Relaxed structures: Sc2Se2Te

In Sc2Se2Te, a fraction x of the Te atoms was replaced by S. Every composition used one cell of 10 atoms with 2 of these sites, and the atoms and the lattice relaxed.

Sc4Se4TeS (C2/m), relaxed in r2SCAN (our DFT code):
{"group": "C2/m", "cell": {"a": 6.63, "b": 12.035, "c": 6.635, "beta": 108.4}, "sites": [["S", "2d", 0, 0.5, 0.5], ["Sc", "8j", 0.2323, 0.3382, 0.7387], ["Se", "4g", 0, 0.313, 0], ["Se", "4h", 0, 0.1788, 0.5], ["Te", "2a", 0, 0, 0]]}

Sc4Se4TeS (C2/m), relaxed in PBEsol (our DFT code):
{"group": "C2/m", "cell": {"a": 6.554, "b": 11.789, "c": 6.562, "beta": 108.64}, "sites": [["S", "2a", 0, 0, 0], ["Sc", "8j", 0.2317, 0.1633, 0.2376], ["Se", "4g", 0, 0.3267, 0], ["Se", "4h", 0, 0.1831, 0.5], ["Te", "2d", 0, 0.5, 0.5]]}

Sc4Se4TeS (C2/m), relaxed in mBEEF (VASP):
{"group": "C2/m", "cell": {"a": 6.666, "b": 12.143, "c": 6.676, "beta": 108.2}, "sites": [["S", "2d", 0, 0.5, 0.5], ["Sc", "8j", 0.235, 0.3394, 0.7385], ["Se", "4g", 0, 0.3098, 0], ["Se", "4h", 0, 0.1819, 0.5], ["Te", "2a", 0, 0, 0]]}

Sc4Se4TeS (C2/m), relaxed in r2SCAN+rVV10 (our DFT code):
{"group": "C2/m", "cell": {"a": 6.608, "b": 11.906, "c": 6.613, "beta": 108.46}, "sites": [["S", "2a", 0, 0, 0], ["Sc", "8j", 0.2324, 0.1626, 0.2385], ["Se", "4g", 0, 0.3241, 0], ["Se", "4h", 0, 0.1843, 0.5], ["Te", "2d", 0, 0.5, 0.5]]}
